ScMo2AlIn3 (Fmm2)

ScMo2AlIn3 was derived from ScMo2Al4 (I4/mmm; itself a constructed crystal) by replacing 75% of the Al by In in an ordered pattern.

Method
We optimised the atoms and lattice with plane-wave r2SCAN, keeping the symmetry. For comparison we relaxed it with the hybrid HSE06 and PBEsol.

Computing times, on virtual CPUs of a shared AMD EPYC server
Method | k-points | One run
r2SCAN | 9×9×9 | 1.9 min on 1 CPU
PBEsol | 9×9×9 | 81 s on 1 CPU
HSE06 | 7×7×7 | 69 s on 6 CPUs
One run is the wall time to compute the 7-atom cell from scratch, at fixed geometry with those k-points, plus any analysis of its bands, orbitals and charges, which differs between methods.

HSE06 tends to make a metal's bands too wide and its moments too large, so a GGA is often nearer to measurement. The density of states is a broadened average over interpolated bands, and can be 20% or more from the value at the Fermi level itself.

Properties
Property | Method and value
Formation energy (eV/atom) | r2SCAN gives −0.080, HSE06 gives −0.052, PBEsol gives −0.047
Volume per atom (Å³) | r2SCAN gives 19.14, HSE06 gives 19.00, PBEsol gives 18.76
Bulk modulus (GPa) | r2SCAN gives 126, HSE06 gives 128, PBEsol gives 128
Density of states within 0.4 eV of E_F (states/eV per atom) | r2SCAN gives 0.52, HSE06 gives 0.41, PBEsol gives 0.57
Shear modulus (GPa) | r2SCAN gives 63, HSE06 gives 66, PBEsol gives 63

It has no band gap in r2SCAN, and the states at the Fermi level are mainly Mo d and Sc d. It has none in HSE06 either.

Stability
At 0 K, PBEsol finds no imaginary vibration at the zone centre, though the machine-learned potential MACE-MPA-0 finds a vibration that is very soft or unstable. Its r2SCAN energy of mixing from ScMo2Al4 and ScMo2In4 in the I4/mmm structure is +20 meV/atom.

Structure
The crystal is orthorhombic (Fmm2). Its primitive cell in POSCAR format:
ScMo2AlIn3
1.0
-3.5244 3.5244 2.7649
3.5244 -3.5244 2.7649
3.437 3.437 -2.7649
In Al Sc Mo
3 1 1 2
Direct
0.3144 0.3045 0.6188
0.6955 0.6856 0.3812
0.2854 0.7146 0
0.7072 0.2928 0
0.9906 0.0094 0
0.7534 0.2466 0.5
0.2534 0.7466 0.5